Relaxed structures from a DFT study of cyclo[CH(CH2CH3)CH2CH2CH2CH2] adsorbed on Co/Si-terminated CoSi2(110)

They can include metastable forms and reference structures, such as a clean host or a free molecule. Learned potentials proposed many of the starting structures, and made any amorphous part.

A slab (C7Co30H14Si60), relaxed in rev-vdW-DF2 with the first 54 atoms held:
111
Lattice="11.3475 0 0 -3.7825 10.6985 0 0 0 25" pbc="T T F"
Co 0 0 6
Si 6.935 0.446 6
Si 9.456 1.337 6
Co 5.043 1.783 6
Si 0.63 2.229 6
Si 3.152 3.12 6
Co -1.261 3.566 6
Si 5.674 4.012 6
Si 8.195 4.904 6
Co 3.783 5.349 6
Si -0.63 5.795 6
Si 1.891 6.687 6
Co -2.522 7.132 6
Si 4.413 7.578 6
Si 6.935 8.47 6
Co 2.522 8.915 6
Si -1.891 9.361 6
Si 0.63 10.253 6
Si 1.261 0.446 7.891
Co 8.195 0.892 7.891
Si 3.783 1.337 7.891
Si 6.304 2.229 7.891
Co 1.891 2.675 7.891
Si 8.826 3.12 7.891
Si 0 4.012 7.891
Co 6.935 4.458 7.891
Si 2.522 4.904 7.891
Si 5.043 5.795 7.891
Co 0.63 6.241 7.891
Si 7.565 6.687 7.891
Si -1.261 7.578 7.891
Co 5.674 8.024 7.891
Si 1.261 8.47 7.891
Si 3.782 9.361 7.891
Co -0.63 9.807 7.891
Si 6.304 10.253 7.891
Co 0 0 9.783
Si 6.935 0.446 9.783
Si 9.456 1.337 9.783
Co 5.043 1.783 9.783
Si 0.63 2.229 9.783
Si 3.152 3.12 9.783
Co -1.261 3.566 9.783
Si 5.674 4.012 9.783
Si 8.195 4.904 9.783
Co 3.783 5.349 9.783
Si -0.63 5.795 9.783
Si 1.891 6.687 9.783
Co -2.522 7.132 9.783
Si 4.413 7.578 9.783
Si 6.935 8.47 9.783
Co 2.522 8.915 9.783
Si -1.891 9.361 9.783
Si 0.63 10.253 9.783
Co 8.189 0.891 11.605
Co 6.933 4.454 11.61
Co 5.67 8.024 11.614
Si 1.243 0.449 11.693
Si 3.799 1.356 11.702
Si 6.294 2.227 11.711
Co 1.894 2.676 11.661
Si 8.828 3.118 11.696
Si -0.012 4.004 11.693
Si 2.541 4.904 11.696
Si 5.04 5.794 11.698
Co 0.633 6.24 11.677
Si 7.563 6.684 11.691
Si -1.273 7.572 11.689
Si 1.281 8.468 11.696
Si 3.777 9.361 11.708
Co -0.628 9.81 11.688
Si 6.302 10.256 11.695
Si 0.603 2.223 13.524
Si 3.172 3.133 13.522
Si -0.693 5.774 13.504
Si 1.951 6.699 13.495
Si -1.982 9.335 13.49
Si 0.709 10.28 13.456
Co 11.322 0.007 13.565
Si 7.018 0.481 13.562
Si 9.382 1.315 13.569
Co 5.058 1.795 13.601
Co 10.073 3.553 13.565
Si 5.742 4.051 13.557
Si 8.135 4.873 13.568
Co 3.803 5.35 13.578
Co 8.804 7.121 13.558
Si 4.482 7.592 13.563
Si 6.873 8.452 13.567
Co 2.542 8.926 13.595
H 5.069 1.646 15.627
H 2.287 9.006 15.799
H 0.029 9.994 16.089
H 6.952 0.539 16.514
H 2.885 1.489 16.692
H 2.078 6.667 16.718
C 5.086 1.671 16.755
H 0.525 7.522 16.81
C 2.27 8.83 16.909
H 5.277 2.721 17.021
C 0.162 10.3 17.146
C 1.558 7.513 17.191
H 3.331 8.762 17.204
C 6.152 0.687 17.26
C 3.752 1.116 17.26
C 1.628 10.05 17.568
H -0.564 9.721 17.736
H 6.641 1.08 18.165
H 3.605 1.403 18.316
H 1.515 7.316 18.275
H 1.646 9.882 18.661

A slab (C7Co30H14Si60), relaxed in rev-vdW-DF2 with the first 54 atoms held:
111
Lattice="11.3475 0 0 -3.7825 10.6985 0 0 0 25" pbc="T T F"
Co 0 0 6
Si 6.935 0.446 6
Si 9.456 1.337 6
Co 5.043 1.783 6
Si 0.63 2.229 6
Si 3.152 3.12 6
Co -1.261 3.566 6
Si 5.674 4.012 6
Si 8.195 4.904 6
Co 3.783 5.349 6
Si -0.63 5.795 6
Si 1.891 6.687 6
Co -2.522 7.132 6
Si 4.413 7.578 6
Si 6.935 8.47 6
Co 2.522 8.915 6
Si -1.891 9.361 6
Si 0.63 10.253 6
Si 1.261 0.446 7.891
Co 8.195 0.892 7.891
Si 3.783 1.337 7.891
Si 6.304 2.229 7.891
Co 1.891 2.675 7.891
Si 8.826 3.12 7.891
Si 0 4.012 7.891
Co 6.935 4.458 7.891
Si 2.522 4.904 7.891
Si 5.043 5.795 7.891
Co 0.63 6.241 7.891
Si 7.565 6.687 7.891
Si -1.261 7.578 7.891
Co 5.674 8.024 7.891
Si 1.261 8.47 7.891
Si 3.782 9.361 7.891
Co -0.63 9.807 7.891
Si 6.304 10.253 7.891
Co 0 0 9.783
Si 6.935 0.446 9.783
Si 9.456 1.337 9.783
Co 5.043 1.783 9.783
Si 0.63 2.229 9.783
Si 3.152 3.12 9.783
Co -1.261 3.566 9.783
Si 5.674 4.012 9.783
Si 8.195 4.904 9.783
Co 3.783 5.349 9.783
Si -0.63 5.795 9.783
Si 1.891 6.687 9.783
Co -2.522 7.132 9.783
Si 4.413 7.578 9.783
Si 6.935 8.47 9.783
Co 2.522 8.915 9.783
Si -1.891 9.361 9.783
Si 0.63 10.253 9.783
Co 8.201 0.896 11.61
Co 6.937 4.459 11.609
Co 0.624 6.239 11.645
Co 5.678 8.023 11.614
Si 1.248 0.439 11.69
Si 3.793 1.34 11.687
Si 6.308 2.231 11.691
Co 1.883 2.681 11.696
Si 8.837 3.127 11.719
Si -0.032 4.017 11.716
Si 2.529 4.921 11.692
Si 5.042 5.795 11.693
Si 7.572 6.687 11.698
Si -1.275 7.566 11.697
Si 1.279 8.463 11.694
Si 3.783 9.362 11.694
Co -0.63 9.804 11.687
Si 6.307 10.251 11.694
Si 0.547 2.192 13.481
Si 3.249 3.15 13.479
Si -0.628 5.811 13.534
Si 1.893 6.688 13.536
Si -1.962 9.337 13.499
Si 0.709 10.276 13.494
Si 6.999 0.453 13.562
Si 9.389 1.306 13.559
Co 5.073 1.79 13.555
Co 10.061 3.575 13.621
Si 5.729 4.05 13.57
Si 8.114 4.891 13.553
Co 3.794 5.372 13.56
Co 8.816 7.114 13.576
Si 4.48 7.604 13.558
Si 6.88 8.436 13.564
Co 2.545 8.906 13.564
Co 7.541 10.687 13.57
H 10.068 3.595 15.624
H 1.333 4.011 15.782
H 7.543 2.694 15.874
H 10.792 1.551 16.569
H 8.269 4.912 16.614
H 8.562 0.724 16.724
C 10.047 3.614 16.767
H -0.386 5.565 16.798
C 7.793 2.774 16.946
C 1.216 4.11 16.873
C 10.168 2.156 17.247
C 8.632 4.033 17.174
C -0.199 4.562 17.225
H 1.966 4.838 17.216
H 1.457 3.136 17.324
C 8.718 1.61 17.36
H 6.839 2.781 17.495
H -0.678 2.14 18.23
H 8.639 4.307 18.245
H -0.29 4.676 18.322
H 8.509 1.298 18.394

A slab (C7Co30H14Si60), relaxed in rev-vdW-DF2 with the first 54 atoms held:
111
Lattice="11.3475 0 0 -3.7825 10.6985 0 0 0 25" pbc="T T F"
Co 0 0 6
Si 6.935 0.446 6
Si 9.456 1.337 6
Co 5.043 1.783 6
Si 0.63 2.229 6
Si 3.152 3.12 6
Co -1.261 3.566 6
Si 5.674 4.012 6
Si 8.195 4.904 6
Co 3.783 5.349 6
Si -0.63 5.795 6
Si 1.891 6.687 6
Co -2.522 7.132 6
Si 4.413 7.578 6
Si 6.935 8.47 6
Co 2.522 8.915 6
Si -1.891 9.361 6
Si 0.63 10.253 6
Si 1.261 0.446 7.891
Co 8.195 0.892 7.891
Si 3.783 1.337 7.891
Si 6.304 2.229 7.891
Co 1.891 2.675 7.891
Si 8.826 3.12 7.891
Si 0 4.012 7.891
Co 6.935 4.458 7.891
Si 2.522 4.904 7.891
Si 5.043 5.795 7.891
Co 0.63 6.241 7.891
Si 7.565 6.687 7.891
Si -1.261 7.578 7.891
Co 5.674 8.024 7.891
Si 1.261 8.47 7.891
Si 3.782 9.361 7.891
Co -0.63 9.807 7.891
Si 6.304 10.253 7.891
Co 0 0 9.783
Si 6.935 0.446 9.783
Si 9.456 1.337 9.783
Co 5.043 1.783 9.783
Si 0.63 2.229 9.783
Si 3.152 3.12 9.783
Co -1.261 3.566 9.783
Si 5.674 4.012 9.783
Si 8.195 4.904 9.783
Co 3.783 5.349 9.783
Si -0.63 5.795 9.783
Si 1.891 6.687 9.783
Co -2.522 7.132 9.783
Si 4.413 7.578 9.783
Si 6.935 8.47 9.783
Co 2.522 8.915 9.783
Si -1.891 9.361 9.783
Si 0.63 10.253 9.783
Co 8.191 0.89 11.604
Co 6.932 4.453 11.611
Co 5.671 8.023 11.612
Si 1.246 0.444 11.692
Si 3.8 1.351 11.702
Si 6.295 2.225 11.711
Co 1.894 2.675 11.672
Si 8.827 3.118 11.695
Si -0.013 4.007 11.692
Si 2.539 4.906 11.695
Si 5.04 5.794 11.697
Co 0.633 6.241 11.675
Si 7.563 6.683 11.692
Si -1.274 7.572 11.69
Si 1.283 8.469 11.699
Si 3.776 9.359 11.71
Co -0.626 9.807 11.682
Si 6.302 10.254 11.695
Si 0.582 2.215 13.512
Si 3.192 3.138 13.513
Si -0.689 5.776 13.506
Si 1.945 6.697 13.498
Si -1.969 9.337 13.497
Si 0.694 10.27 13.466
Si 7.02 0.479 13.556
Si 9.387 1.314 13.57
Co 5.061 1.785 13.602
Co 10.069 3.558 13.563
Si 5.74 4.046 13.56
Si 8.132 4.876 13.566
Co 3.802 5.354 13.576
Co 8.805 7.122 13.559
Si 4.486 7.594 13.561
Si 6.872 8.447 13.567
Co 2.542 8.925 13.601
Co 7.542 10.697 13.564
H 5.057 1.575 15.645
H 2.417 8.989 15.76
H 0.152 9.845 16.147
H 7.028 0.574 16.483
H 2.426 6.645 16.692
H 2.917 1.293 16.769
C 5.104 1.597 16.771
H 0.826 7.394 16.886
C 2.481 8.816 16.871
H 5.245 2.655 17.039
H 3.561 8.823 17.097
C 6.236 0.673 17.246
C 1.881 7.456 17.199
C 0.306 10.165 17.197
C 3.818 0.97 17.313
C 1.798 9.995 17.565
H -0.365 9.553 17.817
H 6.721 1.09 18.142
H 1.922 7.263 18.282
H 3.685 1.252 18.372
H 1.867 9.817 18.655

A slab (C7Co30H14Si60), relaxed in rev-vdW-DF2 with the first 54 atoms held:
111
Lattice="11.3475 0 0 -3.7825 10.6985 0 0 0 25" pbc="T T F"
Co 0 0 6
Si 6.935 0.446 6
Si 9.456 1.337 6
Co 5.043 1.783 6
Si 0.63 2.229 6
Si 3.152 3.12 6
Co -1.261 3.566 6
Si 5.674 4.012 6
Si 8.195 4.904 6
Co 3.783 5.349 6
Si -0.63 5.795 6
Si 1.891 6.687 6
Co -2.522 7.132 6
Si 4.413 7.578 6
Si 6.935 8.47 6
Co 2.522 8.915 6
Si -1.891 9.361 6
Si 0.63 10.253 6
Si 1.261 0.446 7.891
Co 8.195 0.892 7.891
Si 3.783 1.337 7.891
Si 6.304 2.229 7.891
Co 1.891 2.675 7.891
Si 8.826 3.12 7.891
Si 0 4.012 7.891
Co 6.935 4.458 7.891
Si 2.522 4.904 7.891
Si 5.043 5.795 7.891
Co 0.63 6.241 7.891
Si 7.565 6.687 7.891
Si -1.261 7.578 7.891
Co 5.674 8.024 7.891
Si 1.261 8.47 7.891
Si 3.782 9.361 7.891
Co -0.63 9.807 7.891
Si 6.304 10.253 7.891
Co 0 0 9.783
Si 6.935 0.446 9.783
Si 9.456 1.337 9.783
Co 5.043 1.783 9.783
Si 0.63 2.229 9.783
Si 3.152 3.12 9.783
Co -1.261 3.566 9.783
Si 5.674 4.012 9.783
Si 8.195 4.904 9.783
Co 3.783 5.349 9.783
Si -0.63 5.795 9.783
Si 1.891 6.687 9.783
Co -2.522 7.132 9.783
Si 4.413 7.578 9.783
Si 6.935 8.47 9.783
Co 2.522 8.915 9.783
Si -1.891 9.361 9.783
Si 0.63 10.253 9.783
Co 1.89 2.672 11.611
Co 0.632 6.247 11.611
Co -0.631 9.807 11.609
Si 1.255 0.442 11.709
Co 8.196 0.889 11.672
Si 3.783 1.336 11.695
Si 6.288 2.226 11.689
Si 8.84 3.125 11.688
Si 0.001 4.017 11.692
Co 6.933 4.46 11.689
Si 2.521 4.903 11.694
Si 5.026 5.795 11.692
Si 7.578 6.696 11.692
Si -1.264 7.581 11.697
Co 5.671 8.028 11.668
Si 1.269 8.477 11.714
Si 3.762 9.353 11.705
Si 6.323 10.257 11.702
Si 6.874 0.445 13.481
Si 9.509 1.371 13.49
Si 5.596 3.986 13.495
Si 8.273 4.931 13.493
Si 4.371 7.555 13.502
Si 6.979 8.472 13.505
Co 0.015 0.005 13.592
Co 5.02 1.771 13.57
Si 0.697 2.26 13.563
Si 3.086 3.098 13.565
Co -1.236 3.576 13.563
Co 3.757 5.347 13.566
Si -0.565 5.824 13.568
Si 1.823 6.658 13.563
Co -2.502 7.147 13.569
Co 2.504 8.916 13.602
Si -1.817 9.387 13.572
Si 0.547 10.231 13.57
H 2.554 9.012 15.633
H 5.075 9.712 15.666
H 11.227 0.007 15.805
H 5.865 0.504 16.441
H 8.166 1.135 16.467
H 4.295 7.626 16.657
C 2.655 9.103 16.755
C 4.972 9.727 16.771
C 11.097 0.04 16.913
H 6.81 8.649 17.104
C 2.677 10.59 17.14
C 7.959 0.298 17.155
H 10.712 1.043 17.151
H 1.806 8.54 17.168
C 4.031 8.576 17.15
H -3.028 10.637 17.348
C 6.373 9.629 17.369
H 6.008 0.028 18.134
H 8.258 0.637 18.161
H 4.069 8.404 18.242
H 6.293 9.644 18.472
